Relaxed structures: P63/mmc Ru(0001) on P63mc GaN(10-10)

8 cells of Ru(0001) on 3 of GaN(10-10), with [11-20] along [0001]; the film is strained by +2.1% and −4.0% in the plane and +0.7% along its normal. The learned potential PET-MAD placed the film on the substrate, for up to three pairs of terminations. DFT then relaxed up to 6 Å on each side of the interface, with the rest of the substrate held and the rest of the film rigid, and the same atoms of each slab alone.

The interface (Ga42N42Ru48), relaxed in r2SCAN+rVV10:
132
Lattice="0 5.1828 0 -9.5471 0 0 0 0 43.2" pbc="T T F"
N -6.364 3.224 6.502
N -3.182 3.224 6.502
N 0.001 3.224 6.502
Ga -6.366 5.015 6.766
Ga -3.183 5.015 6.766
Ga -0.001 5.015 6.766
Ga -7.954 2.605 7.307
Ga -4.772 2.605 7.307
Ga -1.59 2.605 7.307
N -7.957 0.658 7.381
N -4.774 0.658 7.381
N -1.592 0.658 7.381
N -7.955 3.223 9.227
N -4.773 3.223 9.227
N -1.59 3.223 9.227
Ga -7.957 5.163 9.281
Ga -4.774 5.163 9.281
Ga -1.592 5.163 9.281
N -6.367 0.646 10.145
N -3.184 0.646 10.145
N -0.002 0.646 10.145
Ga -9.546 2.606 10.135
Ga -6.364 2.606 10.135
Ga -3.181 2.606 10.135
Ga -6.365 0 11.983
Ga -3.182 0 11.983
Ga 0 0 11.983
N -6.365 3.23 11.983
N -3.182 3.23 11.983
N 0 3.23 11.983
N -7.956 0.639 12.902
N -4.774 0.639 12.902
N -1.591 0.639 12.902
Ga -7.956 2.591 12.902
Ga -4.774 2.591 12.902
Ga -1.591 2.591 12.902
Ga -7.956 0 14.739
Ga -4.774 0 14.739
Ga -1.591 0 14.739
N -7.956 3.23 14.739
N -4.774 3.23 14.739
N -1.591 3.23 14.739
N -6.365 0.639 15.658
N -3.182 0.639 15.658
N 0 0.639 15.658
Ga -6.365 2.591 15.658
Ga -3.182 2.591 15.658
Ga 0 2.591 15.658
Ga -6.365 0 17.495
Ga -3.182 0 17.495
Ga 0 0 17.495
N -6.365 3.23 17.495
N -3.182 3.23 17.495
N 0 3.23 17.495
N -7.956 0.639 18.414
N -4.774 0.639 18.414
N -1.591 0.639 18.414
Ga -7.956 2.591 18.414
Ga -4.774 2.591 18.414
Ga -1.591 2.591 18.414
N -7.953 3.235 20.236
N -4.775 3.235 20.235
N -1.587 3.237 20.231
Ga -7.957 0.004 20.265
Ga -4.772 0.003 20.264
Ga -1.588 0.002 20.253
Ga -9.545 2.592 21.132
Ga -6.364 2.59 21.139
Ga -3.178 2.589 21.124
N -6.365 0.64 21.199
N -3.171 0.643 21.182
N -0.008 0.644 21.194
N -9.543 3.256 22.94
N -3.173 3.253 22.927
Ga -3.169 0.02 23.047
N -6.361 3.246 22.954
Ga -6.359 0.006 23.062
Ga -0.009 0.024 23.061
N -4.745 0.65 23.933
Ga -7.944 2.618 23.894
Ga -4.769 2.602 23.869
Ga -1.588 2.722 23.892
N -7.972 0.657 23.961
N -1.599 0.598 24.095
Ru -8.636 0.522 26.035
Ru -4.131 0.527 26.036
Ru -1.599 4.452 25.994
Ru -1.65 1.744 26.137
Ru -6.388 1.839 26.164
Ru -8.815 3.139 26.186
Ru -3.973 3.122 26.174
Ru -6.405 4.391 26.163
Ru -5.552 0.518 28.202
Ru -0.747 0.5 28.191
Ru -7.962 1.819 28.173
Ru -3.185 1.817 28.194
Ru -5.529 3.116 28.172
Ru -0.838 3.112 28.182
Ru -7.958 4.415 28.185
Ru -3.149 4.424 28.183
Ru -8.741 0.524 30.332
Ru -3.972 0.522 30.33
Ru -6.363 1.816 30.328
Ru -1.579 1.81 30.315
Ru -8.741 3.114 30.328
Ru -3.957 3.121 30.333
Ru -6.363 4.41 30.33
Ru -1.583 4.406 30.317
Ru -5.539 0.521 32.478
Ru -0.765 0.521 32.478
Ru -7.926 1.817 32.478
Ru -3.152 1.817 32.478
Ru -5.539 3.113 32.478
Ru -0.765 3.113 32.478
Ru -7.926 4.409 32.478
Ru -3.152 4.409 32.478
Ru -8.744 0.522 34.636
Ru -3.971 0.522 34.636
Ru -6.358 1.818 34.636
Ru -1.584 1.818 34.636
Ru -8.744 3.114 34.636
Ru -3.971 3.114 34.636
Ru -6.358 4.409 34.636
Ru -1.584 4.409 34.636
Ru -5.516 0.522 36.707
Ru -0.743 0.522 36.707
Ru -7.903 1.818 36.707
Ru -3.13 1.818 36.707
Ru -5.516 3.114 36.707
Ru -0.743 3.114 36.707
Ru -7.903 4.409 36.707
Ru -3.13 4.409 36.707

The strained slab of P63/mmc Ru(0001) alone (Ru48), relaxed in r2SCAN+rVV10:
48
Lattice="0 5.1828 0 -9.5471 0 0 0 0 24" pbc="T T F"
Ru -8.743 0.517 6.717
Ru -3.969 0.517 6.717
Ru -6.356 1.813 6.717
Ru -1.583 1.813 6.717
Ru -8.743 3.108 6.717
Ru -3.969 3.108 6.717
Ru -6.356 4.404 6.717
Ru -1.583 4.404 6.717
Ru -5.531 0.517 8.771
Ru -0.758 0.517 8.771
Ru -7.918 1.813 8.771
Ru -3.144 1.813 8.771
Ru -5.531 3.108 8.771
Ru -0.758 3.108 8.771
Ru -7.918 4.404 8.771
Ru -3.144 4.404 8.771
Ru -8.731 0.517 10.913
Ru -3.957 0.517 10.913
Ru -6.344 1.813 10.913
Ru -1.571 1.813 10.913
Ru -8.731 3.108 10.913
Ru -3.957 3.108 10.913
Ru -6.344 4.404 10.913
Ru -1.571 4.404 10.913
Ru -5.534 0.517 13.065
Ru -0.761 0.517 13.065
Ru -7.921 1.813 13.065
Ru -3.147 1.813 13.065
Ru -5.534 3.108 13.065
Ru -0.761 3.108 13.065
Ru -7.921 4.404 13.065
Ru -3.147 4.404 13.065
Ru -8.74 0.518 15.223
Ru -3.966 0.518 15.223
Ru -6.353 1.814 15.223
Ru -1.579 1.814 15.223
Ru -8.74 3.109 15.223
Ru -3.966 3.109 15.223
Ru -6.353 4.405 15.223
Ru -1.579 4.405 15.223
Ru -5.511 0.518 17.294
Ru -0.738 0.518 17.294
Ru -7.898 1.814 17.294
Ru -3.125 1.814 17.294
Ru -5.511 3.109 17.294
Ru -0.738 3.109 17.294
Ru -7.898 4.405 17.294
Ru -3.125 4.405 17.294
